Relaxed surfaces of ZrMn5Ta4 (R-3m)

Miller indices refer to the conventional cell with roughly a = 4.3 Å, c = 26.5 Å. A slab's termination, or an adsorbate's site, needn't be the most stable one. Unless it was free, the lattice is the bulk crystal's, which may come from another functional.

A (0001) slab (10 Mn, 8 Ta and 2 Zr atoms), relaxed in r2SCAN with the first 10 atoms held:
20
Lattice="4.3324 0 0 -2.1662 3.7519 0 0 0 31.8069" pbc="T T F"
Ta 2.166 1.251 11.876
Mn 0 0 12.705
Ta 0 2.501 13.617
Mn 2.166 1.251 14.487
Zr 0 0 15.431
Mn 0 2.501 16.376
Ta 2.166 1.251 17.246
Mn 0 0 18.158
Ta 0 2.501 18.987
Mn 2.166 1.251 19.869
Mn 0 0 7.723
Ta 0 2.501 8.43
Mn 2.166 1.251 9.243
Ta 0 0 10.079
Mn 0 2.501 10.952
Ta 0 0 20.745
Mn 0 2.501 21.624
Ta 2.166 1.251 22.514
Mn 0 0 23.25
Zr 0 2.501 24.262

A (1 0 -1 10) slab (25 Mn, 20 Ta and 5 Zr atoms), relaxed in r2SCAN:
50
Lattice="4.3324 0 0 0 15.3359 0 0 0 23.7897" pbc="T T F"
Zr 2.166 12.263 7.38
Ta 2.166 0.06 7.589
Mn 0 1.609 7.627
Ta 2.166 3.097 7.586
Ta 2.166 6.131 7.617
Mn 0 13.87 7.65
Mn 0 4.615 7.706
Ta 2.166 9.154 7.654
Mn 0 10.624 7.73
Mn 0 7.647 7.751
Mn 2.166 1.569 9.657
Ta 0 3.094 9.688
Mn 2.166 4.647 9.685
Ta 0 6.142 9.744
Mn 2.166 7.664 9.747
Ta 0 12.241 9.679
Mn 2.166 13.753 9.719
Zr 0 15.328 9.719
Ta 0 9.199 9.759
Mn 2.166 10.696 9.751
Mn 0 1.49 11.926
Zr 2.166 3.06 11.895
Mn 0 4.63 11.864
Ta 2.166 6.158 11.886
Mn 0 7.701 11.881
Ta 2.166 9.203 11.935
Mn 0 10.728 11.895
Ta 2.166 12.252 11.855
Mn 0 13.754 11.909
Ta 2.166 15.298 11.903
Mn 2.166 10.759 14.038
Ta 0 12.257 14.03
Mn 2.166 13.791 14.042
Ta 0 15.313 14.046
Mn 2.166 1.472 14.105
Ta 0 3.026 14.101
Mn 2.166 4.55 14.133
Zr 0 6.127 14.071
Mn 2.166 7.702 14.071
Ta 0 9.214 14.111
Mn 0 13.808 16.039
Mn 0 1.504 16.083
Mn 0 7.585 16.14
Mn 0 10.832 16.06
Ta 2.166 12.302 16.135
Ta 2.166 3.022 16.203
Mn 0 4.511 16.163
Ta 2.166 6.06 16.201
Ta 2.166 15.324 16.172
Zr 2.166 9.192 16.41

A (11-20) slab (25 Mn, 20 Ta and 5 Zr atoms), relaxed in r2SCAN:
50
Lattice="7.5039 0 0 2.5013 8.8757 0 0 0 23.6647" pbc="T T F"
Zr 0 0 7.34
Ta 2.494 3.544 7.539
Ta 7.511 5.332 7.539
Mn 2.549 0.957 7.614
Ta 4.998 1.829 7.571
Mn 7.503 2.757 7.649
Mn 2.502 6.119 7.649
Ta 5.007 7.046 7.571
Mn 7.456 7.919 7.614
Mn 5.003 4.438 7.659
Mn 6.253 0.932 9.631
Ta 1.235 1.786 9.634
Ta 8.77 7.089 9.634
Mn 3.753 7.944 9.631
Zr 3.752 0 9.677
Mn 3.748 2.712 9.665
Ta 6.263 3.565 9.675
Mn 1.251 4.438 9.676
Ta 3.742 5.311 9.675
Mn 6.258 6.164 9.665
Zr 0 0 11.832
Mn 2.5 0.941 11.832
Ta 5.007 1.811 11.832
Mn 7.502 2.716 11.832
Ta 2.487 3.538 11.832
Mn 5.003 4.438 11.832
Ta 7.518 5.338 11.832
Mn 2.503 6.159 11.832
Ta 4.998 7.065 11.832
Mn 7.505 7.935 11.832
Zr 3.752 0 13.988
Mn 6.253 0.932 14.033
Ta 1.235 1.786 14.031
Mn 3.748 2.712 13.999
Ta 6.263 3.565 13.99
Mn 1.251 4.438 13.989
Ta 3.742 5.311 13.99
Mn 6.258 6.164 13.999
Ta 8.77 7.089 14.031
Mn 3.753 7.944 14.033
Mn 7.503 2.757 16.016
Mn 5.003 4.438 16.006
Mn 2.502 6.119 16.016
Mn 2.549 0.957 16.051
Ta 4.998 1.829 16.094
Ta 2.494 3.544 16.126
Ta 7.511 5.332 16.126
Ta 5.007 7.046 16.094
Mn 7.456 7.919 16.051
Zr 0 0 16.324

A (10-17) slab (40 Mn, 32 Ta and 8 Zr atoms), relaxed in r2SCAN:
80
Lattice="8.6647 0 0 -2.1662 12.4667 0 0 0 25.6847" pbc="T T F"
Mn 0.011 9.637 7.818
Ta 2.18 11.017 7.945
Ta 6.485 11.013 7.947
Mn -0.002 12.429 8.276
Mn 4.332 12.455 8.271
Ta 0.013 1.476 8.395
Ta 4.319 1.481 8.396
Zr -0.01 4.566 8.649
Mn 2.169 2.909 8.722
Mn 6.497 2.882 8.726
Zr 4.343 4.576 8.655
Mn 2.174 6.121 9.174
Mn 6.487 6.125 9.175
Ta 0.001 7.609 9.379
Ta 4.331 7.648 9.35
Mn 2.168 9.165 9.631
Mn 6.497 9.164 9.632
Ta 4.333 10.569 9.905
Ta 0.001 10.606 9.981
Mn 2.161 12.1 10.2
Mn 6.503 12.099 10.199
Ta 6.498 1.134 10.484
Ta 2.166 1.158 10.499
Mn 0 2.618 10.727
Mn 4.332 2.622 10.73
Ta 2.167 4.165 10.907
Ta 6.498 4.154 10.914
Mn 0.002 5.623 11.211
Mn 4.33 5.639 11.201
Zr 2.172 7.191 11.47
Zr 6.492 7.187 11.472
Mn 4.331 8.71 11.723
Mn 0.001 8.716 11.751
Ta 2.178 10.239 12.061
Ta 6.488 10.238 12.062
Mn 0.002 11.77 12.334
Mn 4.331 11.754 12.307
Ta -0.002 0.769 12.636
Ta 4.334 0.769 12.636
Mn 2.166 2.287 12.844
Mn 6.499 2.275 12.84
Ta 0.002 3.794 13.049
Ta 4.331 3.794 13.048
Mn 2.168 5.275 13.377
Mn 6.497 5.26 13.351
Ta 0.011 6.791 13.623
Ta 4.321 6.79 13.624
Mn 6.497 8.313 13.934
Mn 2.168 8.319 13.962
Zr 0.007 9.842 14.213
Zr 4.326 9.838 14.215
Mn 2.169 11.39 14.483
Mn 6.496 11.406 14.474
Ta 2.167 0.408 14.771
Ta 6.498 0.397 14.778
Mn 0 1.944 14.958
Mn 4.333 1.941 14.954
Ta 2.166 3.428 15.201
Ta 6.499 3.405 15.185
Mn -0.005 4.93 15.486
Mn 4.337 4.93 15.485
Ta 6.498 6.423 15.704
Ta 2.166 6.461 15.78
Mn 0.001 7.865 16.053
Mn 4.331 7.864 16.054
Ta 2.167 9.382 16.335
Ta 6.498 9.421 16.305
Mn 0.012 10.904 16.51
Mn 4.324 10.909 16.511
Mn 2.168 1.681 16.959
Mn 6.496 1.654 16.963
Zr -2.156 12.463 17.036
Zr 2.156 12.454 17.03
Ta -0.013 3.086 17.29
Ta 4.345 3.082 17.288
Mn 2.167 4.574 17.414
Mn 6.5 4.6 17.409
Ta 0.013 6.016 17.738
Ta 4.318 6.012 17.739
Mn 6.488 7.392 17.867

A (10-14) slab (20 Mn, 16 Ta and 4 Zr atoms), relaxed in r2SCAN:
40
Lattice="4.3324 0 0 0 10.1884 0 0 0 28.6652" pbc="T T F"
Mn 0 0.46 7.851
Ta 2.166 1.803 8.296
Mn 0 3.082 8.9
Ta 0 8.325 8.937
Zr 2.166 4.758 9.2
Mn 2.166 9.726 9.505
Mn 0 6.118 10.115
Ta 0 0.921 10.154
Mn 2.166 2.295 10.749
Ta 2.166 7.426 10.689
Ta 0 3.734 11.332
Mn 0 8.841 11.355
Mn 2.166 5.049 12.006
Ta 2.166 0.008 12.09
Mn 0 1.411 12.735
Zr 0 6.498 12.694
Ta 2.166 2.803 13.346
Mn 2.166 7.931 13.327
Mn 0 4.138 14.016
Ta 0 9.306 14.015
Mn 2.166 0.524 14.649
Ta 2.166 5.544 14.65
Ta 0 1.859 15.319
Mn 0 6.919 15.338
Mn 2.166 3.251 15.93
Zr 2.166 8.352 15.971
Ta 0 4.654 16.575
Mn 0 9.801 16.66
Ta 2.166 0.927 17.333
Mn 2.166 6.009 17.31
Mn 0 2.367 17.916
Ta 0 7.424 17.977
Ta 2.166 3.741 18.511
Mn 2.166 8.732 18.55
Mn 0 5.124 19.16
Zr 0 10.092 19.465
Ta 2.166 6.525 19.728
Mn 2.166 1.58 19.766
Ta 0 2.859 20.369
Mn 2.166 4.202 20.814
